Relaxed structures from a DFT study of the aqueous cleavage of the Si-N bond of Si(NH2)2F-NHSiH3 (a cluster model of silicon nitride) by acid hydrolysis with H3O⁺; 4 further explicit waters

They can include metastable forms and fragments. Learned potentials proposed many of the starting structures.

The reactants' complex (1 F, 19 H, 3 N, 5 O and 2 Si atoms, charge +1, singlet), relaxed in B3LYP-D4 in a continuum of water:
30
pbc="F F F"
N 0.145 -1.71 -0.159
Si -0.314 -1.137 -1.821
N -1.804 -1.681 -2.354
F 0.804 -1.915 -2.684
N -0.189 0.534 -1.795
Si -1.064 1.737 -2.706
O -0.869 2.134 1.264
O -1.267 -0.457 1.914
O 2.451 -0.704 1.142
O 1.618 1.705 0.205
O 0.983 -1.091 3.382
H 1.1 -1.412 0.151
H 0.12 -2.735 -0.079
H -2.679 -1.272 -2.031
H -1.938 -2.608 -2.754
H 3.349 -1.066 1.17
H -0.326 3.013 -2.562
H -1.142 1.351 -4.136
H -2.449 1.914 -2.203
H -1.211 0.516 1.712
H 0.498 0.941 -1.14
H -0.501 -1.327 0.575
H 0.116 -0.858 2.972
H -0.83 2.726 2.03
H -2.185 -0.633 2.172
H 2.051 -0.855 2.039
H 2.312 2.369 0.087
H 0.06 2.076 0.931
H 1.104 -0.455 4.103
H 2.057 0.9 0.574

The products' complex (1 F, 19 H, 3 N, 5 O and 2 Si atoms, charge +1, singlet), relaxed in B3LYP-D4 in a continuum of water:
30
pbc="F F F"
N 1.703 0.586 2.254
Si 1.176 -0.854 1.089
N 0.738 -2.387 -0.003
F 1.825 -1.891 2.177
N 0.116 1.355 -2.492
Si -0.568 2.367 -1.238
O -0.391 -0.418 1.293
O -0.684 -1.294 -2.27
O 2.179 -0.212 -0.054
O -2.403 -1.366 -0.172
O -1.569 1.757 2.567
H 1.266 0.519 3.179
H 2.716 0.612 2.405
H 0.277 -2.121 -0.895
H 0.1 -3.03 0.479
H -0.819 -1.638 -3.166
H -0.669 3.797 -1.635
H -1.933 1.881 -0.927
H 0.301 2.26 -0.048
H -0.215 1.556 -3.439
H 1.138 1.343 -2.52
H 1.437 1.499 1.87
H -3.092 -0.686 -0.224
H -1.142 -0.819 0.771
H -1.145 0.977 2.146
H 2.239 -0.619 -0.93
H -1.941 -1.338 -1.046
H -0.381 -0.344 -2.375
H -1.825 1.451 3.449
H 1.567 -2.94 -0.245

An intermediate (1 F, 19 H, 3 N, 5 O and 2 Si atoms, charge +1, singlet), relaxed in B3LYP-D4 in a continuum of water:
30
pbc="F F F"
N 2.704 -0.376 -0.317
Si 1.072 -0.816 0.674
N -0.397 -1.317 1.835
F 2.031 -1.769 1.606
N 0.293 -1.476 -0.705
Si 0.658 -1.55 -2.403
O -2.191 1.306 -1.445
O -0.982 1.808 2.574
O -2.68 0.331 1.036
O 0.993 0.78 1.085
O 0.338 2.346 -1.147
H 3.382 0.034 0.335
H 2.581 0.327 -1.055
H -1.291 -0.86 1.574
H -0.561 -2.329 1.831
H -0.633 -1.863 -0.52
H -0.536 -2.095 -3.088
H 1.832 -2.42 -2.679
H 0.979 -0.204 -2.946
H -0.212 -1.065 2.812
H -1.271 1.67 -1.4
H -2.561 0.655 0.104
H 0.278 1.139 1.68
H -2.163 0.625 -2.134
H -1.736 1.407 2.076
H -3.633 0.228 1.168
H -1.048 2.763 2.42
H 0.656 1.845 -0.363
H 3.18 -1.182 -0.737
H 0.915 2.061 -1.872

An intermediate (1 F, 19 H, 3 N, 5 O and 2 Si atoms, charge +1, singlet), relaxed in B3LYP-D4 in a continuum of water:
30
pbc="F F F"
N -0.83 -0.009 1.075
Si -0.575 -1.067 -0.545
N -0.765 -2.651 0.593
F -2.278 -1.086 -0.701
N -0.557 0.62 -1.566
Si -2.117 1.283 -2.181
O -0.334 -2.002 -1.96
O 2.394 -0.552 2.106
O 1.113 -0.952 -0.23
O 2.717 2.144 1.868
O 0.461 2.522 0.396
H -1.818 0.084 1.324
H -0.359 -0.414 1.89
H -0.812 -3.493 0.011
H -1.612 -2.65 1.17
H 1.961 -0.766 1.239
H -1.789 2.517 -2.932
H -2.733 0.294 -3.083
H -2.959 1.613 -1.017
H 0.063 3.374 0.623
H 0.072 0.441 -2.358
H -0.448 0.95 0.985
H 2.689 1.158 1.973
H -1.147 -2.247 -2.423
H 1.303 2.463 0.917
H 1.663 -1.381 -0.9
H 3.538 2.324 1.384
H 3.199 -1.091 2.134
H -0.075 1.355 -1.016
H 0.031 -2.78 1.225

An intermediate (1 F, 19 H, 3 N, 5 O and 2 Si atoms, charge +1, singlet), relaxed in B3LYP-D4 in a continuum of water:
30
pbc="F F F"
N 2.197 0.39 -0.518
Si 0.953 -0.545 0.634
N 0.809 -1.829 -0.495
F 2.115 -0.571 1.789
N -0.227 -1.47 1.907
Si -0.821 -0.494 3.321
O 0.562 1.193 -2.861
O -1.227 -0.801 -2.363
O -2.685 0.428 -0.312
O -0.091 0.728 0.711
O 0.172 2.92 -0.793
H 2.525 1.265 -0.095
H 1.782 0.643 -1.433
H -0.589 -1.253 -1.764
H 1.508 -1.957 -1.226
H -1.046 -1.827 1.397
H -1.122 -1.461 4.399
H -2.042 0.205 2.887
H 0.25 0.429 3.733
H 0.425 -2.731 -0.223
H 0.244 2.448 -1.658
H 0.695 1.368 -3.804
H -1.868 -0.392 -1.738
H 0.254 -2.314 2.243
H -1.838 0.529 0.175
H -3.214 -0.18 0.227
H -0.134 0.488 -2.799
H 0.053 1.569 0.193
H 3.039 -0.163 -0.711
H -0.678 3.386 -0.823

An intermediate (1 F, 19 H, 3 N, 5 O and 2 Si atoms, charge +1, singlet), relaxed in B3LYP-D4 in a continuum of water:
30
pbc="F F F"
N 0.138 1.822 -1.677
Si 0.937 0.493 -0.442
N 0.67 -0.736 -1.629
F 1.488 -0.615 0.715
N 2.309 1.505 -0.221
Si 3.645 1.212 0.846
O -0.452 0.818 0.58
O -2.699 0.925 -0.579
O -1.021 -0.629 2.569
O -2.021 -2.819 1.264
O -2.079 -1.585 -1.289
H 0.003 2.737 -1.233
H 0.738 1.985 -2.493
H 0.643 -0.497 -2.619
H 1.176 -1.612 -1.503
H -1.366 -1.47 2.176
H 4.368 -0.047 0.536
H 3.243 1.162 2.274
H 4.589 2.346 0.668
H -3.455 0.99 0.026
H 2.383 2.365 -0.763
H -0.778 1.546 -2.047
H -1.389 0.957 0.152
H -0.605 0.217 1.418
H -2.656 -0.03 -0.871
H -0.267 -0.888 3.121
H -2.882 -3.128 1.59
H -1.449 -3.603 1.291
H -2.087 -2.073 -0.437
H -1.127 -1.347 -1.425

An intermediate (1 F, 19 H, 3 N, 5 O and 2 Si atoms, charge +1, singlet), relaxed in B3LYP-D4 in a continuum of water:
30
pbc="F F F"
N 1.037 0.365 1.807
Si 1.249 -0.547 0.333
N -0.385 -1.582 0.778
F 2.599 0.404 -0.131
N 2.169 -2.005 0.213
Si 3.851 -2.129 -0.172
O -0.953 2.305 1.588
O -2.812 0.52 0.897
O 0.38 -0.019 -1.033
O -2.481 2.354 -2.941
O -2.12 0.215 -1.523
H 1.862 0.871 2.126
H 0.612 -0.103 2.608
H -1.204 -0.985 0.944
H -0.647 -2.225 0.024
H 1.712 -2.895 0.404
H 4.202 -3.573 -0.111
H 4.182 -1.637 -1.535
H 4.726 -1.405 0.787
H -0.754 2.903 0.85
H -0.187 1.661 1.619
H -2.206 1.256 1.198
H -3.716 0.795 1.111
H -0.269 -2.156 1.619
H -1.109 0.112 -1.379
H 0.887 0.578 -1.604
H -2.522 3.159 -2.399
H -3.318 2.343 -3.435
H -2.277 1.06 -2.069
H -2.506 0.36 -0.575

An intermediate (1 F, 19 H, 3 N, 5 O and 2 Si atoms, charge +1, singlet), relaxed in B3LYP-D4 in a continuum of water:
30
pbc="F F F"
N 0.356 1.599 -0.354
Si 0.33 -0.031 0.724
N 0.492 -1.754 1.63
F 1.974 0.222 1.047
N -0.222 0.818 2.172
Si -1.837 1.008 2.709
O 0.959 -0.963 -0.826
O 3.549 -0.97 -1.413
O -1.274 -0.38 0.183
O -2.488 0.704 -1.991
O -0.276 -0.48 -3.094
H 1.008 2.277 0.051
H 0.632 1.472 -1.333
H 1.172 -1.69 2.393
H 0.796 -2.522 1.024
H 3.904 -0.081 -1.573
H -1.806 1.768 3.99
H -2.706 1.77 1.768
H -2.539 -0.279 2.977
H -0.548 -1.262 -3.599
H 0.496 1.248 2.751
H -0.563 2.05 -0.365
H -2.12 0.402 -1.122
H 1.94 -0.936 -1.026
H -1.118 -0.031 -2.828
H -1.461 -1.298 -0.056
H -2.441 1.672 -1.965
H 3.721 -1.456 -2.236
H 0.465 -0.832 -1.696
H -0.394 -2.043 2.057

An intermediate (1 F, 19 H, 3 N, 5 O and 2 Si atoms, charge +1, singlet), relaxed in B3LYP-D4 in a continuum of water:
30
pbc="F F F"
N 0.062 1.672 -2.166
Si -0.401 -0.094 -1.417
N -0.766 -1.939 -0.827
F 0.1 -0.769 -2.929
N -0.847 0.614 0.189
Si -2.367 1.368 0.532
O -2.031 0.051 -1.974
O 3.445 0.713 2.523
O 1.297 -0.255 -0.866
O 1.98 -1.111 1.341
O -0.404 -1.119 2.352
H 0.807 2.136 -1.639
H 0.384 1.604 -3.136
H -0.844 -2.575 -1.625
H -1.651 -1.996 -0.317
H 4.184 0.328 3.023
H -2.259 1.984 1.884
H -2.768 2.457 -0.401
H -3.468 0.374 0.577
H -0.878 -1.962 2.276
H -0.07 1.124 0.614
H -0.744 2.303 -2.167
H 1.705 -0.727 0.366
H -2.177 -0.305 -2.86
H 1.098 -1.2 1.841
H 1.881 -0.611 -1.552
H 2.535 -0.414 1.818
H 2.95 1.235 3.176
H -0.709 -0.564 1.577
H -0.043 -2.322 -0.212
